Relaxed point defects in AlIn3As2Sb2 (C2)

Each is one defect in a periodic cell, named by the atoms that it adds and removes. Nearby atoms may have rearranged, and its site needn't be the most stable one. Unless it was free, the lattice is the bulk crystal's, which may come from another functional.

One As vacancy (Al6As11In18Sb12, charge -3), relaxed in r2SCAN+rVV10:
47
Lattice="4.1344 -9.3057 5.5602 4.1344 9.3057 5.5602 -5.5112 0 11.1164" pbc="T T T"
In 1.307 1.614 4.322
As -0.784 0.047 4.768
Al 4.136 -1.668 5.579
Al 3.728 -8.027 5.989
As 2.138 -3.016 6.212
As 2.154 3.242 6.222
In 0.046 -1.469 6.783
Sb 4.791 6.119 7.549
Sb 4.837 -6.18 7.593
Sb 4.807 -0.147 7.693
In 2.868 8.305 7.708
In 2.762 1.734 8.333
In 2.674 -4.542 8.372
Sb 0.644 -6.419 8.946
Sb 0.886 6.355 9.033
Sb 0.659 -0.046 9.153
In -1.392 -4.654 9.812
In 5.413 4.657 9.835
In -1.544 1.579 9.912
As 3.303 -3.036 10.434
In 5.382 -1.275 10.405
As 3.314 3.178 10.492
As -3.73 0.156 10.588
Al 1.379 4.601 11.026
Al 1.412 -7.887 11.055
Al 1.388 -1.694 11.17
As -0.606 -3.038 11.793
As -0.6 3.261 11.761
In 4.912 1.395 11.889
In 4.179 -4.539 12.43
In -2.724 -1.542 12.371
Sb 2.327 0.062 12.977
Sb 2.057 -6.279 13.113
Sb 2.015 6.19 13.116
In 0.138 1.692 13.827
In -0.052 -4.561 13.929
In -0.048 7.979 13.965
Sb -2.009 -0.028 14.661
Sb -2.175 6.294 14.76
Sb -2.061 -6.377 14.856
In 2.747 -1.451 15.321
As 0.626 -2.968 15.974
As 0.611 3.171 16.003
Al -1.357 4.545 16.622
As 3.531 0.129 17.342
In 1.463 -4.499 17.98
In 1.386 1.583 18.016

One As vacancy (Al6As11In18Sb12, charge +1), relaxed in r2SCAN+rVV10:
47
Lattice="4.1344 -9.3057 5.5602 4.1344 9.3057 5.5602 -5.5112 0 11.1164" pbc="T T T"
In 1.368 1.573 4.268
In 1.245 -4.597 4.356
As -0.772 0.15 4.915
Al 4.132 -1.694 5.606
As 2.117 -2.965 6.231
As 2.137 3.223 6.179
In 0.034 -1.464 6.875
Sb 4.846 6.142 7.518
Sb 4.811 -6.186 7.597
Sb 4.809 -0.085 7.639
In 2.784 1.756 8.285
In 2.709 -4.444 8.356
In 2.823 7.692 8.624
Sb 0.726 -6.402 8.902
Sb 0.632 6.058 9.137
Sb 0.73 0.008 9.152
In -1.412 1.675 9.838
In 5.412 -1.056 10.292
As 3.395 -2.91 10.438
As -3.474 0.08 10.418
As 3.384 3.096 10.499
Al 1.336 -7.858 11.052
Al 1.362 -1.709 11.123
Al 1.395 4.44 11.151
As -0.61 -3.072 11.705
As -0.662 3.263 11.828
In 4.453 1.193 12.12
In 4.162 -4.588 12.301
In -2.637 -1.51 12.377
Sb 2.023 -6.235 13.061
Sb 2.073 -0.036 13.078
Sb 2.02 6.16 13.085
In -0.006 -4.475 13.871
In 0.014 1.737 13.877
In -0.044 7.933 13.853
Sb -2.127 -6.218 14.612
Sb -2.002 -0.071 14.69
Sb -2.186 6.395 14.835
In 2.728 4.611 15.302
In 2.666 -1.495 15.389
As 0.58 -3.002 16.002
As 0.584 3.232 15.984
Al -1.028 -7.596 16.54
Al -1.416 4.556 16.62
As 3.513 0.119 17.301
In 1.369 1.561 17.883
In 1.428 -4.439 18.041

One As vacancy (Al6As11In18Sb12, charge -1), relaxed in r2SCAN+rVV10:
47
Lattice="4.1344 -9.3057 5.5602 4.1344 9.3057 5.5602 -5.5112 0 11.1164" pbc="T T T"
In 1.326 1.626 4.358
As -0.751 0.093 4.861
Al 4.134 4.613 5.566
Al 4.136 -8.173 5.935
As 2.149 -2.996 6.21
As 2.149 3.278 6.227
In 0.063 -1.472 6.829
Sb 4.773 -0.06 7.528
Sb 4.869 -6.21 7.608
Sb 4.806 6.158 7.611
In 3.056 8.469 7.864
In 2.723 -4.526 8.324
In 2.749 1.753 8.303
Sb 0.715 -6.486 8.844
Sb 0.948 6.443 8.967
Sb 0.704 -0.043 9.175
In -1.429 1.652 9.896
In 5.443 4.631 9.893
In 5.223 -1.062 10.16
As 3.324 -2.988 10.427
As -3.479 0.071 10.52
As 3.328 3.157 10.482
Al 1.405 -7.884 11.045
Al 1.412 4.65 11.007
Al 1.318 -1.776 11.155
As -0.591 -3.228 11.78
As -0.608 3.37 11.765
In 4.312 1.134 12.005
In 4.194 -4.494 12.415
In -2.633 -1.647 12.353
Sb 2.08 -6.26 13.09
Sb 1.981 -0.064 13.099
Sb 2.023 6.191 13.104
In -0.022 1.783 13.856
In -0.039 7.979 13.924
In -0.043 -4.659 14.002
Sb -2.062 -0.043 14.619
Sb -2.094 -6.49 14.928
Sb -2.215 6.424 14.862
In 2.749 4.57 15.279
In 2.757 -1.509 15.375
As 0.618 -3.005 15.992
As 0.588 3.231 16.006
Al -1.379 -1.678 16.628
As 3.528 0.144 17.328
In 1.404 1.619 17.983
In 1.43 -4.432 18.061

One As vacancy (Al6As11In18Sb12, charge -2, atomic moments summing to 0.5 μB), relaxed in r2SCAN+rVV10:
47
Lattice="4.1344 -9.3057 5.5602 4.1344 9.3057 5.5602 -5.5112 0 11.1164" pbc="T T T"
In 1.304 1.629 4.343
As -0.779 0.071 4.796
Al 3.975 -8.124 5.952
As 2.144 -3.01 6.208
As 2.147 3.261 6.229
In 0.052 -1.472 6.785
Sb 4.843 -6.193 7.598
Sb 4.797 -0.114 7.624
Sb 4.801 6.139 7.585
In 2.96 8.403 7.749
In 2.759 1.738 8.316
In 2.692 -4.526 8.354
Sb 0.671 -6.431 8.914
Sb 0.913 6.419 8.99
Sb 0.685 -0.057 9.15
In -1.47 1.609 9.892
In 5.42 4.636 9.871
In 5.344 -1.171 10.299
As 3.322 -3.001 10.43
As -3.585 0.106 10.548
As 3.301 3.178 10.48
Al 1.386 4.636 11.01
Al 1.404 -7.882 11.051
Al 1.354 -1.731 11.164
As -0.595 -3.131 11.807
As -0.607 3.313 11.754
In 4.599 1.266 11.969
In 4.184 -4.507 12.422
In -2.672 -1.59 12.376
Sb 2.149 0.014 13.035
Sb 2.068 -6.267 13.101
Sb 2.024 6.188 13.106
In 0.049 1.741 13.84
In -0.035 7.971 13.936
In -0.057 -4.626 13.979
Sb -2.041 -0.026 14.654
Sb -2.178 6.34 14.801
Sb -2.095 -6.457 14.904
In 2.74 -1.475 15.343
In 2.738 4.626 15.342
As 0.618 -2.992 15.982
As 0.598 3.199 16.007
Al -1.377 -1.675 16.667
Al -1.364 4.576 16.659
As 3.53 0.136 17.335
In 1.446 -4.476 18.014
In 1.394 1.593 17.995

One Sb vacancy (Al6As12In18Sb11, charge +3), relaxed in r2SCAN+rVV10:
47
Lattice="4.1344 -9.3057 5.5602 4.1344 9.3057 5.5602 -5.5112 0 11.1164" pbc="T T T"
In 1.33 -4.597 4.258
In 1.332 1.628 4.334
As -0.774 0.11 4.846
As 2.139 -2.914 6.124
As 2.185 3.221 6.221
In 0.086 -1.431 6.839
Sb 4.833 6.173 7.535
Sb 4.751 -6.286 7.577
Sb 4.808 -0.034 7.552
In 3.078 -4.165 8.187
In 2.762 1.732 8.318
In 2.74 7.842 8.362
Sb 0.696 0.014 9.133
Sb 0.7 6.102 9.122
In 5.488 -1.488 9.843
In -1.48 1.617 9.835
In -1.742 -4.294 9.955
As 3.355 3.253 10.443
As 3.355 -2.971 10.484
As -3.535 0.105 10.453
Al 1.378 -1.633 11.091
Al 1.324 4.472 11.125
Al 1.477 -8.192 11.506
As -0.56 -2.964 11.825
As 6.336 0.073 11.826
As -0.667 3.217 11.762
In 4.096 1.342 12.014
In 4.237 -4.618 12.35
In -2.688 -1.454 12.397
Sb 2.089 6.171 13.034
Sb 2.039 -6.188 13.075
Sb 2.008 -0.039 13.168
In -0.036 -4.49 13.935
In -0.034 1.772 13.859
In -0.014 7.905 13.921
Sb -2.058 -6.251 14.7
Sb -2.046 0.003 14.68
Sb -2.049 6.139 14.69
In 2.713 -1.576 15.403
As 0.591 -2.995 16.014
As 0.629 3.176 16.011
Al -1.345 -1.629 16.64
Al -1.377 -7.893 16.653
Al -1.349 4.52 16.679
As 3.475 0.055 17.331
In 1.389 -4.588 17.951
In 1.439 1.611 17.979

One Sb vacancy (Al6As12In18Sb11, charge -3), loosely relaxed in r2SCAN+rVV10:
47
Lattice="4.1344 -9.3057 5.5602 4.1344 9.3057 5.5602 -5.5112 0 11.1164" pbc="T T T"
In 1.218 1.598 4.224
In 1.275 -4.568 4.295
As -0.969 0.246 4.893
Al 4.082 -1.602 5.511
Al 4.102 -7.858 5.582
As 2.086 -2.866 6.166
As 2.147 3.186 6.159
In -0.139 -1.482 6.797
Sb 4.78 -0.001 7.542
Sb 4.764 6.172 7.515
Sb 4.622 -6.14 7.563
In 2.689 1.734 8.332
In 2.711 8.002 8.326
In 2.42 -4.375 8.374
Sb 0.672 -0.071 9.145
Sb 0.676 6.201 9.14
In 0.197 -5.738 9.431
In 5.448 -1.368 9.927
In -1.43 1.61 9.95
As 3.294 3.23 10.43
As 3.399 -2.925 10.456
As -3.543 0.08 10.493
Al 1.123 -7.689 11.145
Al 1.324 -1.764 11.164
Al 1.384 4.616 11.187
As -0.575 -3.319 11.481
As -0.641 3.291 11.834
As 6.176 0.288 11.862
In -2.573 -1.691 12.27
In 4.198 -4.583 12.361
In 4.075 1.921 12.647
Sb 1.984 -0.002 13.065
Sb 2.072 -6.243 13.197
Sb 2.241 5.884 13.389
In -0.001 -4.413 13.829
In 0.135 7.797 13.927
In -0.017 1.801 13.988
Sb -2.107 -0.039 14.562
Sb -2.056 -6.216 14.676
Sb -2.069 6.207 14.736
In 2.653 -1.424 15.39
As 0.836 3.384 15.93
As 0.552 -2.943 16.001
Al -1.31 4.442 16.625
As 3.49 0.056 17.434
In 1.39 1.682 17.877
In 1.341 -4.544 17.977

One Sb vacancy (Al6As12In18Sb11, charge +1), relaxed in r2SCAN+rVV10:
47
Lattice="4.1344 -9.3057 5.5602 4.1344 9.3057 5.5602 -5.5112 0 11.1164" pbc="T T T"
In 1.366 1.648 4.256
As -0.761 0.135 4.807
Al 4.096 -7.902 5.587
Al 4.108 -1.698 5.576
As 2.088 -3.005 6.22
As 2.259 3.212 6.2
In 0.031 -1.46 6.789
Sb 4.803 -0.016 7.522
Sb 4.815 6.173 7.505
Sb 4.626 -6.202 7.581
In 2.274 -4.692 8.304
In 2.718 7.902 8.288
In 2.763 1.732 8.38
Sb 0.691 -0.018 9.125
Sb 0.684 6.121 9.087
In -1.028 -4.691 9.622
In 5.382 4.732 9.825
In 5.351 -1.444 9.871
In -1.447 1.631 9.877
As 3.271 -3.092 10.326
As -3.537 0.125 10.478
As 3.345 3.214 10.546
Al 1.465 -1.622 11.136
Al 1.331 4.515 11.112
Al 1.468 -8.155 11.446
As -0.506 -3.029 11.697
As 6.196 0.19 11.844
As -0.682 3.243 11.824
In 4.257 -4.592 12.268
In -2.65 -1.557 12.314
In 4.354 2.006 12.734
Sb 2.082 -6.205 13.083
Sb 2.186 0.102 13.14
Sb 2.053 6.169 13.087
In -0.042 -4.495 13.87
In 0.017 1.716 13.906
In -0.018 7.919 13.961
Sb -2.039 -0.091 14.647
Sb -2.086 -6.242 14.704
Sb -2.106 6.202 14.721
In 2.67 -1.531 15.352
As 0.832 3.253 15.917
As 0.566 -2.997 15.98
Al -1.246 4.522 16.61
As 3.485 0.043 17.336
In 1.442 1.648 17.93
In 1.332 -4.548 17.972

One Sb vacancy (Al6As12In18Sb11, charge -1), relaxed in r2SCAN+rVV10:
47
Lattice="4.1344 -9.3057 5.5602 4.1344 9.3057 5.5602 -5.5112 0 11.1164" pbc="T T T"
In 1.243 1.607 4.243
As -1.019 0.321 4.856
Al 4.083 -1.666 5.546
As 2.028 -2.91 6.139
As 2.17 3.214 6.166
In -0.136 -1.433 6.773
Sb 4.713 -6.233 7.49
Sb 4.76 6.208 7.491
Sb 4.731 -0.043 7.554
In 2.28 -4.793 8.054
In 2.707 1.759 8.335
In 2.701 8.009 8.323
Sb 0.693 -0.047 9.117
Sb 0.691 6.179 9.126
In 5.328 -1.544 9.843
In 5.386 4.743 9.776
In -1.42 1.604 9.905
In -0.705 -5.277 10.079
As 3.218 -3.182 10.269
As -3.506 0.076 10.45
As 3.339 3.214 10.456
Al 1.04 -7.584 11.121
Al 1.489 -1.633 11.149
Al 1.402 4.56 11.163
As -0.492 -3.033 11.728
As 6.213 0.148 11.747
As -0.615 3.242 11.816
In 4.192 -4.573 12.319
In -2.64 -1.588 12.329
In 4.555 2.142 12.632
Sb 2.287 0.192 13.111
Sb 2.072 -6.214 13.169
Sb 2.25 5.898 13.348
In 0.029 -4.422 13.927
In 0.054 1.732 13.941
In 0.153 7.795 13.931
Sb -2.068 -0.045 14.631
Sb -2.052 -6.214 14.679
Sb -2.058 6.192 14.7
In 2.689 -1.427 15.373
As 0.594 -2.928 16.034
As 0.751 3.229 16.029
Al -1.391 -7.943 16.628
Al -1.315 4.495 16.627
As 3.522 0.047 17.417
In 1.403 -4.563 17.957
In 1.399 1.558 17.983

One Sb vacancy (Al6As12In18Sb11, charge -2, atomic moments summing to 0.5 μB), relaxed in r2SCAN+rVV10:
47
Lattice="4.1344 -9.3057 5.5602 4.1344 9.3057 5.5602 -5.5112 0 11.1164" pbc="T T T"
In 1.227 1.625 4.209
As -1.005 0.305 4.854
Al 4.067 -1.649 5.528
As 2.045 -2.91 6.154
As 2.184 3.203 6.151
In -0.12 -1.443 6.763
Sb 4.614 -6.17 7.514
Sb 4.752 -0.039 7.545
Sb 4.767 6.181 7.497
In 2.171 -4.676 8.245
In 2.716 1.757 8.336
In 2.711 8.01 8.309
Sb 0.703 -0.061 9.121
Sb 0.697 6.184 9.129
In 5.393 4.732 9.81
In -0.466 -5.391 9.929
In 5.379 -1.477 9.888
In -1.405 1.603 9.907
As 3.302 -3.085 10.332
As -3.51 0.084 10.456
As 3.333 3.2 10.468
Al 1.055 -7.626 11.117
Al 1.454 -1.675 11.167
Al 1.408 4.575 11.163
As -0.512 -3.121 11.651
As 6.207 0.208 11.784
As -0.629 3.265 11.815
In 4.218 -4.568 12.327
In -2.624 -1.619 12.305
In 4.408 2.096 12.736
Sb 2.193 0.113 13.089
Sb 2.087 -6.226 13.161
Sb 2.253 5.906 13.348
In 0.025 -4.431 13.894
In 0.041 1.75 13.939
In 0.146 7.789 13.935
Sb -2.084 -0.032 14.599
Sb -2.053 -6.223 14.663
Sb -2.058 6.188 14.703
In 2.673 -1.443 15.374
As 0.571 -2.939 16.02
As 0.826 3.278 15.972
Al -1.286 4.475 16.608
Al -1.391 -7.907 16.653
As 3.514 0.033 17.419
In 1.399 1.588 17.93
In 1.351 -4.573 17.965

One Al vacancy (Al5As12In18Sb12, charge -3), relaxed in r2SCAN+rVV10:
47
Lattice="4.1344 -9.3057 5.5602 4.1344 9.3057 5.5602 -5.5112 0 11.1164" pbc="T T T"
In 1.439 -4.657 4.224
In 1.274 1.721 4.168
As -0.765 0.126 4.868
As 2.168 -3.011 6.214
As 2.158 3.219 6.2
In 0.08 -1.498 6.788
Sb 4.698 -6.453 7.255
Sb 4.857 -0.039 7.557
Sb 4.814 6.2 7.56
In 2.705 8.024 8.225
In 2.896 -4.552 8.306
In 2.792 1.729 8.329
Sb 0.721 -6.24 9.106
Sb 0.723 -0.043 9.117
Sb 0.724 6.182 9.135
In -1.426 -4.594 9.839
In -1.493 1.525 9.876
In 5.471 -1.418 9.971
As 3.374 -2.999 10.441
As -3.704 0.291 10.539
As 3.389 3.218 10.46
Al 1.382 -7.879 11.116
Al 1.384 -1.706 11.116
Al 1.382 4.503 11.115
As 6.475 0.3 11.693
As -0.605 -2.998 11.789
As -0.627 3.222 11.77
In -2.705 -1.422 12.262
In 4.187 -4.594 12.393
In 4.259 1.528 12.355
Sb 2.04 -6.241 13.128
Sb 2.044 -0.041 13.116
Sb 2.041 6.18 13.096
In -0.134 -4.55 13.926
In -0.028 1.73 13.898
In 0.059 8.02 14.005
Sb -2.09 -0.039 14.675
Sb -2.053 6.202 14.674
Sb -1.938 -6.449 14.977
In 2.684 -1.498 15.445
As 0.595 -3.011 16.019
As 0.604 3.219 16.03
Al -1.374 -1.669 16.674
Al -1.375 4.569 16.674
As 3.529 0.127 17.366
In 1.32 -4.657 18.009
In 1.49 1.724 18.062

One In vacancy (Al6As12In17Sb12, charge -3), loosely relaxed in r2SCAN+rVV10:
47
Lattice="4.1344 -9.3057 5.5602 4.1344 9.3057 5.5602 -5.5112 0 11.1164" pbc="T T T"
In 1.325 -4.599 4.298
In 1.319 1.561 4.287
As -0.796 0.097 4.909
Al 4.117 -1.674 5.566
As 2.134 -2.982 6.247
As 2.153 3.201 6.214
In -0.094 -1.601 6.855
Sb 4.839 0 7.528
Sb 4.828 6.153 7.523
Sb 4.761 -6.239 7.562
In 2.779 7.935 8.319
In 2.614 -4.548 8.389
In 2.751 1.729 8.364
Sb 0.711 -0.066 9.121
Sb 0.72 6.174 9.157
Sb 0.382 -6.015 9.269
In 5.447 -1.49 9.838
In -1.429 1.605 9.849
As -3.516 0.077 10.45
As 3.35 -2.978 10.461
As 3.356 3.212 10.497
Al 1.346 -7.814 10.994
Al 1.314 -1.712 11.177
Al 1.415 4.601 11.228
As -0.609 -3.2 11.503
As 6.282 0.138 11.77
As -0.597 3.22 11.783
In -2.553 -1.609 12.303
In 4.188 -4.592 12.395
In 4.252 1.699 12.532
Sb 2.035 -6.251 13.096
Sb 2.046 0.002 13.1
Sb 2.134 5.917 13.444
In -0.009 -4.382 13.785
In 0.127 7.866 13.828
In 0.009 1.799 13.997
Sb -2.038 -0.075 14.637
Sb -2.018 -6.23 14.654
Sb -2.032 6.186 14.691
In 2.689 -1.456 15.41
As 0.79 3.446 15.899
As 0.595 -2.988 16.007
Al -1.322 4.446 16.637
Al -1.354 -7.89 16.653
As 3.54 0.14 17.344
In 1.422 1.731 17.809
In 1.427 -4.597 17.954

One In vacancy (Al6As12In17Sb12, charge -2, atomic moments summing to 0.5 μB), loosely relaxed in r2SCAN+rVV10:
47
Lattice="4.1344 -9.3057 5.5602 4.1344 9.3057 5.5602 -5.5112 0 11.1164" pbc="T T T"
In 1.334 -4.599 4.295
In 1.303 1.555 4.282
As -0.851 0.143 4.894
Al 4.119 -1.661 5.553
As 2.118 -2.947 6.218
As 2.178 3.187 6.193
In -0.114 -1.568 6.849
Sb 4.838 -0.006 7.525
Sb 4.828 6.148 7.522
Sb 4.742 -6.238 7.566
In 2.751 1.721 8.346
In 2.771 7.93 8.329
In 2.651 -4.459 8.359
Sb 0.712 -0.064 9.123
Sb 0.412 -5.963 9.193
Sb 0.72 6.161 9.159
In 5.453 -1.459 9.851
In -1.42 1.597 9.875
As 3.376 -2.976 10.474
As -3.512 0.073 10.475
As 3.352 3.22 10.461
Al 1.285 -7.778 11.068
Al 1.323 -1.731 11.163
Al 1.411 4.585 11.227
As -0.588 -3.244 11.491
As 6.268 0.152 11.801
As -0.611 3.229 11.798
In -2.549 -1.643 12.297
In 4.222 -4.611 12.387
In 4.175 1.691 12.476
Sb 2.053 -6.238 13.125
Sb 2.015 -0.014 13.104
Sb 2.201 5.857 13.455
In 0.001 -4.384 13.798
In 0.134 7.844 13.887
In -0.006 1.799 14
Sb -2.05 -0.079 14.617
Sb -2.012 -6.231 14.653
Sb -2.027 6.18 14.702
In 2.696 -1.469 15.407
As 0.838 3.428 15.894
As 0.59 -2.98 16.004
Al -1.292 4.438 16.633
Al -1.371 -7.882 16.655
As 3.538 0.102 17.37
In 1.42 1.715 17.828
In 1.41 -4.585 17.951

One interstitial As atom (Al6As13In18Sb12, charge +1), relaxed in r2SCAN+rVV10:
49
Lattice="4.1344 -9.3057 5.5602 4.1344 9.3057 5.5602 -5.5112 0 11.1164" pbc="T T T"
In 1.374 -4.655 4.463
In 1.35 1.441 4.491
As -0.832 0.049 4.866
As 2.135 -2.585 5.959
As 2.212 3.157 6.271
In 0.074 4.588 6.835
In -0.031 -1.4 6.86
As 2.39 -5.979 7.373
Sb 4.952 -6.577 7.618
Sb 4.848 -0.053 7.585
Sb 4.853 6.057 7.635
In 2.793 -3.628 8.236
In 2.78 7.833 8.3
In 2.802 1.701 8.398
Sb 0.689 6.135 9.095
Sb 0.587 -6.605 9.182
Sb 0.718 -0.035 9.174
In -1.344 -4.635 9.829
In 5.537 -1.501 9.891
In -1.455 1.561 9.903
As -3.482 -0.052 10.409
As 3.357 3.165 10.524
As 3.403 -2.906 10.619
Al 1.313 -1.706 11.149
Al 1.36 4.492 11.081
Al 1.362 -8.047 11.237
As -0.596 -3.073 11.791
As 6.294 0.082 11.814
As -0.67 3.269 11.755
In 4.021 1.366 12.347
In -2.693 -1.586 12.396
Sb 2.049 -6.321 13.132
Sb 2.109 6.077 13.079
Sb 1.864 -0.124 13.165
In 0.025 -4.528 13.911
In -0.005 1.855 13.865
In 0.021 7.77 13.889
Sb -1.99 0.036 14.584
Sb -2.046 6.072 14.747
Sb -1.993 -6.277 14.767
In 2.689 -1.543 15.439
As 0.589 -3.021 16.021
As 0.694 3.179 16.039
Al -1.295 -8.055 16.647
Al -1.254 -1.513 16.566
Al -1.302 4.459 16.721
As 3.494 0.005 17.411
In 1.33 -4.588 17.989
In 1.474 1.596 18.013

One interstitial As atom (Al6As13In18Sb12, charge -1), loosely relaxed in r2SCAN+rVV10:
49
Lattice="4.1344 -9.3057 5.5602 4.1344 9.3057 5.5602 -5.5112 0 11.1164" pbc="T T T"
In 1.418 -4.565 4.261
In 1.203 1.585 4.47
As -0.832 -0.025 5.01
Al 4.115 4.515 5.539
As 2.171 -2.909 6.182
As 2.166 3.227 6.282
In 0.024 -1.563 6.925
Sb 4.832 -0.087 7.531
Sb 4.831 6.172 7.514
Sb 3.841 -6.6 7.971
In 2.809 1.676 8.334
In 2.808 7.984 8.29
In 2.75 -4.159 8.441
Sb 0.689 0.011 9.133
Sb 0.764 6.218 9.095
Sb 0.711 -6.167 9.198
In -1.489 -4.623 9.919
In 5.511 -1.454 9.896
In -1.529 1.618 9.895
As -3.508 -0.151 10.159
As 3.546 3.165 10.389
As 3.378 -2.837 10.594
Al 1.594 4.482 10.962
Al 1.369 -7.912 11.122
Al 1.367 -1.564 11.149
As -0.414 3.32 11.636
As -0.599 -2.918 11.743
As 6.462 0.196 11.712
In -2.716 -1.441 12.322
As -3.483 2.378 12.315
In 4.196 -4.586 12.404
In 4.348 1.662 12.413
Sb 2.062 -6.248 13.098
Sb 2.089 0.107 13.078
Sb 2.096 5.981 13.07
In -0.047 7.652 13.697
In 0.037 -4.434 13.804
In -0.02 1.848 13.809
Sb -1.977 -6.207 14.618
Sb -2.103 0.079 14.624
Sb -2.174 6.029 14.594
In 2.724 -1.432 15.312
As 0.594 -2.884 15.883
As 0.56 3.189 16.034
Al -1.106 -7.878 16.483
Al -1.388 -1.596 16.576
As 3.52 0.072 17.311
In 1.479 -4.535 17.692
In 1.441 1.577 17.939

One interstitial As atom (Al6As13In18Sb12, charge -3), loosely relaxed in r2SCAN+rVV10:
49
Lattice="4.1344 -9.3057 5.5602 4.1344 9.3057 5.5602 -5.5112 0 11.1164" pbc="T T T"
In 1.211 1.796 4.081
In 1.514 -4.539 4.373
As -0.764 0.183 4.923
Al 4.118 -1.64 5.554
Al 4.071 4.506 5.661
As 2.119 3.157 6.243
As 2.122 -2.862 6.347
In 0.064 -1.289 6.924
In 0.085 4.698 6.923
Sb 3.961 -6.113 7.608
Sb 4.897 -0.088 7.578
Sb 4.916 6.17 7.588
In 2.854 1.675 8.337
In 2.851 7.944 8.362
In 2.416 -4.187 8.701
Sb 0.836 6.169 9.19
Sb 0.518 -6.223 9.327
Sb 0.748 0.086 9.273
In 5.571 -1.53 9.917
As -3.498 -0.321 9.919
In -1.315 1.834 10.111
As 3.661 3.126 10.414
As 3.384 -2.826 10.702
Al 1.784 4.479 11.09
Al 1.359 -7.925 11.221
Al 1.386 -1.557 11.266
As -0.588 -2.917 11.824
As 6.523 0.112 11.761
As -0.298 3.677 11.857
As -3.004 1.882 12.066
In -2.718 -1.339 12.229
In 4.418 1.609 12.465
Sb 2.243 6.133 13.068
Sb 2.094 -6.269 13.205
Sb 2.1 0.096 13.205
In -0.193 7.377 13.676
In -0.027 1.925 13.82
In 0.045 -4.459 13.881
Sb -2.286 5.802 14.593
Sb -1.915 -6.272 14.748
Sb -2.08 0.036 14.674
In 2.735 -1.532 15.41
In 2.547 4.781 15.512
As 0.58 -2.982 16.021
As 0.531 3.213 16.125
Al -0.979 -8.07 16.545
As 3.537 -0.003 17.388
In 0.863 -4.862 17.862
In 1.512 1.606 17.994

One interstitial As atom (Al6As13In18Sb12, charge -2, atomic moments summing to 0.5 μB), loosely relaxed in r2SCAN+rVV10:
49
Lattice="4.1344 -9.3057 5.5602 4.1344 9.3057 5.5602 -5.5112 0 11.1164" pbc="T T T"
In 1.204 1.71 4.232
In 1.474 -4.576 4.372
As -0.778 0.092 4.969
Al 4.11 4.509 5.629
As 2.151 -2.853 6.273
As 2.147 3.182 6.258
In 0.082 4.682 6.928
In 0.057 -1.386 6.951
Sb 4.863 -0.087 7.577
Sb 4.884 6.145 7.602
Sb 3.956 -6.278 7.734
In 2.82 1.678 8.349
In 2.836 7.942 8.356
In 2.643 -4.056 8.604
Sb 0.809 6.18 9.179
Sb 0.725 -6.159 9.252
Sb 0.704 0.071 9.25
In 5.562 -1.472 9.936
In -1.478 -4.604 9.958
As -3.524 -0.306 10.054
In -1.527 1.667 10.067
As 3.599 3.13 10.43
As 3.411 -2.794 10.736
Al 1.699 4.481 11.074
Al 1.386 -7.907 11.175
Al 1.382 -1.537 11.248
As -0.367 3.514 11.748
As -0.569 -2.929 11.813
As 6.492 0.153 11.789
As -3.223 2.028 12.163
In -2.711 -1.433 12.301
In 4.382 1.632 12.473
Sb 2.222 6.054 13.099
Sb 2.078 -6.286 13.19
Sb 2.096 0.104 13.203
In -0.1 7.487 13.654
In -0.009 1.917 13.819
In 0.047 -4.468 13.869
Sb -2.072 0.071 14.642
Sb -2.218 5.925 14.621
Sb -1.944 -6.258 14.711
In 2.726 -1.52 15.402
As 0.571 -2.964 15.994
As 0.57 3.209 16.097
Al -1.068 -8.024 16.522
Al -1.382 -1.6 16.624
As 3.542 0.041 17.353
In 1.119 -4.737 17.856
In 1.481 1.587 17.984

One interstitial Sb atom (Al6As12In18Sb13, charge +1), relaxed in r2SCAN+rVV10:
49
Lattice="4.1344 -9.3057 5.5602 4.1344 9.3057 5.5602 -5.5112 0 11.1164" pbc="T T T"
In 1.295 1.524 4.38
As -0.769 -0.022 4.895
Al 4.132 -8.001 5.766
Al 4.081 -1.513 5.861
As 2.208 3.224 6.194
As 2.114 -2.951 6.348
In 0.017 -1.495 6.934
Sb 4.744 -6.291 7.696
Sb 4.823 0.187 7.74
Sb 4.839 6.054 7.694
In 2.708 -4.484 8.394
In 2.737 1.915 8.409
In 2.745 7.789 8.38
Sb 0.697 -6.3 9.141
Sb 0.694 0.149 9.093
Sb 0.616 6.092 9.12
In 5.463 -1.484 9.884
In -1.546 1.605 9.988
In 5.315 4.643 10.075
As 3.368 -2.971 10.451
As -3.554 0.04 10.593
As 3.24 3.174 10.654
Al 1.397 -8.021 11.047
Al 1.446 -1.54 10.962
Al 1.255 4.505 11.131
As -0.638 -2.787 11.164
As 6.26 0.018 11.886
As -0.655 3.182 11.878
In 4.271 -4.597 12.314
In -2.633 -1.616 12.494
In 4.155 1.479 12.474
In -2.689 4.58 12.705
In 0.488 -4.452 12.786
Sb 2.274 -6.476 13.009
Sb 1.924 6.221 13.005
Sb 1.975 -0.14 13.164
In -0.013 1.679 13.968
In -0.026 7.984 13.962
Sb -2.034 -0.078 14.785
Sb -1.998 6.208 14.833
Sb -1.083 -3.759 14.862
Sb -2.162 -6.374 14.95
In 2.604 4.616 15.131
In 2.624 -1.577 15.482
As 0.618 3.2 16.051
As 0.612 -2.852 16.629
Al -1.315 4.528 16.751
As 3.522 0.089 17.357
In 1.534 1.685 17.992
